Relaxed crystal structures

Al3CrO6 (R-3c), relaxed in r2SCAN+U:
{"group": "R-3c", "cell": {"a": 9.645, "c": 13.128}, "sites": [["Cr", "12c", 0, 0, 0.3495], ["Al", "36f", 0.5018, 0.0013, 0.3512], ["O", "18e", 0.8408, 0, 0.25], ["O", "18e", 0.3465, 0, 0.25], ["O", "36f", 0.852, 0.5044, 0.2519]]}

Cr3BO6 (Pnma), relaxed in r2SCAN+U:
{"group": "Pnma", "cell": {"a": 9.891, "b": 8.406, "c": 4.426}, "sites": [["Cr", "8d", 0.6282, 0.4305, 0.9984], ["Cr", "4c", 0.9046, 0.25, 0.9772], ["B", "4c", 0.7213, 0.25, 0.4207], ["O", "4c", 0.7231, 0.25, 0.7465], ["O", "4c", 0.5814, 0.25, 0.2838], ["O", "8d", 0.7888, 0.1098, 0.2722], ["O", "8d", 0.9674, 0.0815, 0.7336]]}

CrSi2O6 (P42/mnm), relaxed in r2SCAN+U:
{"group": "P4_2/mnm", "cell": {"a": 4.258, "c": 8.266}, "sites": [["Cr", "2a", 0, 0, 0], ["Si", "4e", 0, 0, 0.332], ["O", "4f", 0.3141, 0.3141, 0], ["O", "8j", 0.2989, 0.2989, 0.324]]}

Al3CrO6 (R-3), relaxed in r2SCAN+U:
{"group": "R-3", "cell": {"a": 4.804, "c": 26.431}, "sites": [["Cr", "6c", 0, 0, 0.3263], ["Al", "6c", 0, 0, 0.0762], ["Al", "6c", 0, 0, 0.1763], ["Al", "6c", 0, 0, 0.4275], ["O", "18f", 0.6939, 0.0003, 0.1259], ["O", "18f", 0.3108, 0.0099, 0.3777]]}

Al3CrO6 (R32), relaxed in r2SCAN+U:
{"group": "R32", "cell": {"a": 4.8, "c": 52.902}, "sites": [["Cr", "6c", 0, 0, 0.0255], ["Cr", "6c", 0, 0, 0.3521], ["Al", "6c", 0, 0, 0.1008], ["Al", "6c", 0, 0, 0.1509], ["Al", "6c", 0, 0, 0.2231], ["Al", "6c", 0, 0, 0.273], ["Al", "6c", 0, 0, 0.4026], ["Al", "6c", 0, 0, 0.475], ["O", "9d", 0.3082, 0, 0], ["O", "18f", 0.6941, 0, 0.1259], ["O", "18f", 0.3063, 0.0001, 0.2482], ["O", "18f", 0.6885, -0.0098, 0.3777], ["O", "9e", 0.3059, 0, 0.5]]}

Al3CrO6 (P-1), relaxed in r2SCAN+U:
{"group": "P-1", "cell": {"a": 4.802, "b": 8.356, "c": 5.203, "alpha": 122.36, "beta": 90.12, "gamma": 90.09}, "sites": [["Cr", "2i", 0.7497, 0.0985, 0.0447], ["Al", "2i", 0.2499, 0.6001, 0.0555], ["Al", "2i", 0.7518, 0.8927, 0.4402], ["Al", "2i", 0.2488, 0.4027, 0.449], ["O", "2i", 0.0567, 0.0018, 0.7395], ["O", "2i", 0.555, 0.5004, 0.7504], ["O", "2i", 0.5935, 0.156, 0.7462], ["O", "2i", 0.0931, 0.6457, 0.7468], ["O", "2i", 0.6071, 0.8395, 0.7357], ["O", "2i", 0.0944, 0.3481, 0.7529]]}
